Relaxed structures: Cmcm TiSi2(001) on Fm-3m TiC(100)

4 cells of TiSi2(001) on 10 of TiC(100), with [100] along [01-3]; the film is strained by +1.3% and −2.9% in the plane and +1.0% along its normal. The learned potential PET-MAD placed the film on the substrate, for up to three pairs of terminations. DFT then relaxed up to 6 Å on each side of the interface, with the rest of the substrate held and the rest of the film rigid, and the same atoms of each slab alone.

The interface (60 C, 56 Si and 88 Ti atoms), relaxed in r2SCAN+rVV10:
204
Lattice="3.0589 6.1178 0 -12.2356 6.1178 0 0 0 38.4" pbc="T T F"
C -0.001 0 7.316
C -6.119 3.059 7.316
C -3.06 3.059 7.316
C -0.001 3.059 7.316
C -9.178 6.118 7.316
C -6.119 6.118 7.316
C -3.06 6.118 7.316
C -0.001 6.118 7.316
C -9.178 9.177 7.316
C -6.119 9.177 7.316
Ti -1.531 1.53 7.416
Ti -7.649 4.589 7.416
Ti -4.59 4.589 7.416
Ti -1.531 4.589 7.416
Ti 1.528 4.589 7.416
Ti -10.708 7.648 7.416
Ti -7.649 7.648 7.416
Ti -4.59 7.648 7.416
Ti -1.531 7.648 7.416
Ti -7.649 10.707 7.416
Ti -0.001 0.002 9.505
C -1.531 1.529 9.489
Ti -6.119 3.061 9.505
Ti -3.06 3.061 9.505
Ti -0.001 3.061 9.505
C -7.649 4.588 9.489
C -4.59 4.588 9.489
C -1.531 4.588 9.489
C 1.528 4.588 9.489
Ti -9.178 6.12 9.505
Ti -6.119 6.12 9.505
Ti -3.06 6.12 9.505
Ti -0.001 6.12 9.505
C -10.708 7.647 9.489
C -7.649 7.647 9.489
C -4.59 7.647 9.489
C -1.531 7.647 9.489
Ti -9.178 9.178 9.505
Ti -6.119 9.178 9.505
C -7.649 10.706 9.489
Ti -1.53 1.532 11.65
C -3.059 3.058 11.642
C 0 3.058 11.642
Ti -7.648 4.591 11.65
Ti -4.589 4.591 11.65
Ti -1.531 4.591 11.65
Ti 1.528 4.591 11.65
C -9.177 6.117 11.642
C -6.118 6.117 11.642
C -3.059 6.117 11.642
C 0 6.117 11.642
C 3.059 6.117 11.642
Ti -10.707 7.649 11.65
Ti -7.648 7.649 11.65
Ti -4.589 7.649 11.65
Ti -1.531 7.649 11.65
C -9.177 9.176 11.642
C -6.118 9.176 11.642
C -3.059 9.176 11.642
Ti -7.648 10.708 11.65
Ti 0.001 0.004 13.797
C -1.529 1.542 13.811
Ti -3.057 3.06 13.792
Ti 0.006 3.062 13.793
C -7.652 4.578 13.807
C -4.59 4.587 13.824
C -1.53 4.597 13.829
C 1.532 4.598 13.817
Ti -9.181 6.113 13.797
Ti -6.124 6.108 13.789
Ti -3.061 6.123 13.793
Ti 0.005 6.131 13.786
C -7.652 7.639 13.811
C -4.583 7.639 13.817
C -10.708 7.655 13.822
C -1.528 7.652 13.82
Ti -9.179 9.178 13.795
Ti -6.123 9.172 13.793
Ti -3.065 9.174 13.789
C -7.652 10.704 13.808
Ti -1.51 1.567 15.939
Ti -7.667 4.56 15.934
Ti -4.588 4.578 15.928
Ti -1.53 4.606 15.903
Ti 1.525 4.613 15.934
Ti -10.7 7.648 15.945
Ti -7.652 7.619 15.926
Ti -4.592 7.62 15.928
Ti -1.519 7.654 15.933
Ti -7.66 10.705 15.945
C 0 0.026 15.985
C -3.054 3.088 16.007
C 0.002 3.089 15.967
C -9.182 6.11 15.967
C -6.116 6.094 15.959
C -3.05 6.104 16.008
C -0.001 6.145 15.957
C -6.133 9.146 15.953
C -9.182 9.173 15.992
C -3.062 9.165 15.981
Ti 0.038 3.108 18.013
Ti -6.122 6.044 17.991
Ti -9.151 6.075 18.047
Ti 0.047 6.206 17.984
Ti -6.146 9.107 17.992
Ti -9.191 9.173 18.032
Ti -3.104 9.152 18.018
Ti -0.022 0.028 18.077
Ti -3.076 3.079 18.079
Ti -3.048 6.148 18.081
C -7.689 10.692 18.096
C -1.503 1.609 18.179
C -7.705 4.503 18.158
C 1.494 4.645 18.191
C -7.609 7.575 18.225
C -4.553 7.58 18.195
C -1.516 7.683 18.21
C -4.635 4.589 18.308
C -10.675 7.704 18.285
C -1.461 4.637 18.494
Si -7.566 10.312 19.925
Si -5.458 4.502 20.124
Si -1.026 7.518 20.066
Si -4.404 7.615 20.132
Si -2.31 4.623 20.225
Si -10.865 8.596 20.171
Ti -1.347 1.975 20.316
Ti 0.301 5.042 20.342
Ti -6.999 7.136 20.314
Ti -5.004 10.143 20.329
Si -9.442 6.353 20.533
Si 2.797 5.795 20.621
Ti -3.839 3.442 21.98
Si -4.928 5.987 21.997
Ti -2.35 6.509 22.008
Si -6.609 8.798 22.045
Si -3.341 9.008 21.978
Si -1.09 3.913 22.101
Si 0.327 7.006 22.077
Si 0.444 1.312 22.178
Si 1.96 4.264 22.153
Si -7.933 5.619 22.189
Ti -9.235 8.07 22.255
Ti -7.66 11.147 22.315
Si -5.613 4.366 23.848
Si -4.081 7.449 23.836
Ti -1.365 2.189 23.933
Si -2.522 4.697 23.856
Ti 0.177 5.25 23.924
Si 2.728 5.881 23.948
Ti -6.644 6.845 23.914
Si -1.013 7.775 23.872
Ti -5.132 9.866 23.909
Si 1.219 2.82 23.956
Si -9.369 6.258 23.973
Si -7.845 9.295 23.956
Si 0.448 1.316 25.712
Ti -3.872 3.476 25.712
Si -1.129 4.026 25.712
Si 1.977 4.375 25.712
Si -8.012 5.556 25.712
Si -4.905 5.904 25.712
Ti -2.342 6.535 25.712
Si 0.4 7.085 25.712
Ti -9.225 8.064 25.712
Si -6.483 8.615 25.712
Si -3.376 8.963 25.712
Ti -7.696 11.123 25.712
Ti -1.314 2.202 27.462
Si 1.24 2.833 27.485
Si -5.642 4.363 27.485
Si -2.561 4.733 27.481
Ti 0.215 5.261 27.462
Si 2.77 5.892 27.485
Si -9.444 6.262 27.481
Ti -6.668 6.79 27.462
Si -4.113 7.422 27.485
Si -1.032 7.792 27.481
Si -7.914 9.321 27.481
Ti -5.138 9.849 27.462
Si -1.148 4.029 29.249
Si -8.03 5.558 29.249
Si 0.382 7.088 29.249
Si -6.501 8.617 29.249
Si 0.454 1.319 29.315
Ti -3.852 3.467 29.282
Si 1.984 4.377 29.315
Si -4.899 5.907 29.315
Ti -2.322 6.526 29.282
Ti -9.205 8.056 29.282
Si -3.369 8.966 29.315
Ti -7.675 11.114 29.282
Ti -1.327 2.206 30.972
Ti 0.202 5.265 30.972
Ti -6.681 6.794 30.972
Ti -5.151 9.853 30.972
Si 1.253 2.828 31.051
Si -5.63 4.358 31.051
Si 2.782 5.887 31.051
Si -4.1 7.417 31.051
Si -2.363 4.635 31.183
Si -9.245 6.165 31.183
Si -0.833 7.694 31.183
Si -7.716 9.224 31.183

The strained slab of Cmcm TiSi2(001) alone (56 Si and 28 Ti atoms), relaxed in r2SCAN+rVV10:
84
Lattice="3.0589 6.1178 0 -12.2356 6.1178 0 0 0 24" pbc="T T F"
Si -2.328 4.629 6.527
Si -9.211 6.159 6.527
Si -0.799 7.688 6.527
Si -7.682 9.217 6.527
Si 1.254 2.837 6.629
Si -5.628 4.367 6.629
Si 2.784 5.896 6.629
Si -4.099 7.426 6.629
Ti -1.332 2.219 6.711
Ti 0.198 5.278 6.711
Ti -6.685 6.807 6.711
Ti -5.155 9.866 6.711
Si 0.474 1.316 8.351
Ti -3.813 3.459 8.382
Si -1.117 4.024 8.439
Si 2.003 4.374 8.351
Si -7.999 5.553 8.439
Si -4.879 5.904 8.351
Ti -2.284 6.518 8.382
Si 0.413 7.083 8.439
Ti -9.166 8.048 8.382
Si -6.47 8.612 8.439
Si -3.35 8.963 8.351
Ti -7.637 11.107 8.382
Ti -1.305 2.207 10.223
Si 1.267 2.83 10.193
Si -5.616 4.36 10.193
Si -2.512 4.72 10.207
Ti 0.224 5.266 10.223
Si 2.796 5.889 10.193
Si -9.394 6.249 10.207
Ti -6.658 6.795 10.223
Si -4.086 7.419 10.193
Si -0.982 7.779 10.207
Si -7.865 9.308 10.207
Ti -5.129 9.854 10.223
Si 0.466 1.317 12.003
Ti -3.854 3.477 12.004
Si -1.112 4.027 12.003
Si 1.995 4.376 12.003
Si -7.994 5.557 12.003
Si -4.888 5.905 12.003
Ti -2.325 6.536 12.004
Si 0.418 7.086 12.003
Ti -9.207 8.065 12.004
Si -6.465 8.616 12.003
Si -3.358 8.964 12.003
Ti -7.678 11.124 12.004
Ti -1.297 2.203 13.753
Si 1.258 2.834 13.776
Si -5.624 4.364 13.776
Si -2.543 4.734 13.772
Ti 0.233 5.261 13.753
Si 2.788 5.893 13.776
Si -9.426 6.263 13.772
Ti -6.65 6.791 13.753
Si -4.095 7.423 13.776
Si -1.014 7.793 13.772
Si -7.897 9.322 13.772
Ti -5.12 9.85 13.753
Si -1.13 4.03 15.54
Si -8.012 5.559 15.54
Si 0.4 7.089 15.54
Si -6.483 8.618 15.54
Si 0.472 1.319 15.606
Ti -3.834 3.468 15.573
Si 2.002 4.378 15.606
Si -4.881 5.908 15.606
Ti -2.304 6.527 15.573
Ti -9.187 8.056 15.573
Si -3.351 8.967 15.606
Ti -7.658 11.115 15.573
Ti -1.31 2.207 17.263
Si 1.271 2.829 17.342
Si -5.612 4.359 17.342
Ti 0.22 5.266 17.263
Si 2.8 5.888 17.342
Ti -6.663 6.795 17.263
Si -4.082 7.418 17.342
Ti -5.133 9.854 17.263
Si -2.345 4.636 17.474
Si -9.227 6.166 17.474
Si -0.815 7.695 17.474
Si -7.698 9.225 17.474
